Relaxed structures: R-3m RbPrSe2(0001) on R-3m RbLaS2(0001)

2 cells of RbPrSe2(0001) on 2 of RbLaS2(0001), with [11-20] along [11-20]; the film is strained by −1.9% and −1.9% in the plane and +1.7% along its normal. The learned potential PET-MAD placed the film on the substrate, for up to three pairs of terminations. DFT then relaxed up to 6 Å on each side of the interface, with the rest of the substrate held and the rest of the film rigid, and the same atoms of each slab alone.

The interface (6 La, 6 Pr, 12 Rb, 12 S and 12 Se atoms), relaxed in r2SCAN+rVV10:
48
Lattice="-2.1476 3.7198 0 -6.4429 -3.7198 0 0 0 60.48" pbc="T T F"
Rb -4.333 -0.021 7.069
S -2.186 -1.259 9.021
S -6.423 -1.226 9.084
La -2.136 1.248 10.528
La -4.32 -2.49 10.612
S -4.273 0.016 12.103
S -0.028 -0.014 12.096
Rb -6.443 -1.24 14.337
Rb -2.148 -1.24 14.337
S -4.295 -2.48 16.613
S -2.148 1.24 16.613
La -4.295 0 18.14
La 0 0 18.14
S -6.443 -1.24 19.667
S -2.148 -1.24 19.667
Rb -4.295 -2.48 21.943
Rb -2.148 1.24 21.943
S -4.294 -0.002 24.211
S -2.147 3.718 24.21
La -6.442 -1.242 25.738
La -4.294 2.478 25.739
S -6.442 1.238 27.263
S -2.146 1.238 27.265
Rb -8.584 -0.005 29.537
Rb -4.298 -0.005 29.537
Se -6.441 -1.246 31.89
Se -4.295 2.474 31.889
Pr -6.442 1.234 33.55
Pr -2.147 1.234 33.549
Se -4.293 -0.006 35.206
Se -2.147 3.714 35.206
Rb -6.441 -1.248 37.563
Rb -4.294 2.472 37.563
Se -6.443 1.231 39.928
Se -2.148 1.231 39.928
Pr -4.294 -0.008 41.59
Pr -2.146 3.712 41.59
Se -6.44 -1.247 43.255
Se -4.292 2.473 43.255
Rb -6.441 1.232 45.617
Rb -2.146 1.232 45.617
Se -4.296 -0.009 47.982
Se -2.148 3.711 47.982
Pr -6.427 -1.239 49.652
Pr -4.311 2.463 49.671
Se -6.434 1.238 51.323
Se -2.147 1.232 51.345
Rb -8.57 0 53.398

The strained slab of R-3m RbPrSe2(0001) alone (6 Pr, 6 Rb and 12 Se atoms), relaxed in r2SCAN+rVV10:
24
Lattice="-2.1476 3.7198 0 -6.4429 -3.7198 0 0 0 38.4" pbc="T T F"
Rb -2.17 3.697 7.465
Se -6.442 -1.249 9.471
Se -4.3 2.468 9.496
Pr -6.425 1.241 11.13
Pr -2.166 1.221 11.159
Se -8.577 -0.002 12.801
Se -4.309 -0.018 12.801
Rb -6.441 -1.252 15.161
Rb -4.294 2.468 15.161
Se -6.443 1.227 17.526
Se -2.148 1.227 17.526
Pr -4.294 -0.012 19.188
Pr -2.147 3.708 19.188
Se -6.44 -1.251 20.853
Se -4.293 2.469 20.853
Rb -6.441 1.228 23.215
Rb -2.146 1.228 23.215
Se -4.296 -0.013 25.58
Se -2.148 3.707 25.58
Pr -6.428 -1.242 27.25
Pr -4.312 2.459 27.269
Se -6.434 1.234 28.921
Se -2.148 1.228 28.943
Rb -8.571 -0.004 30.996
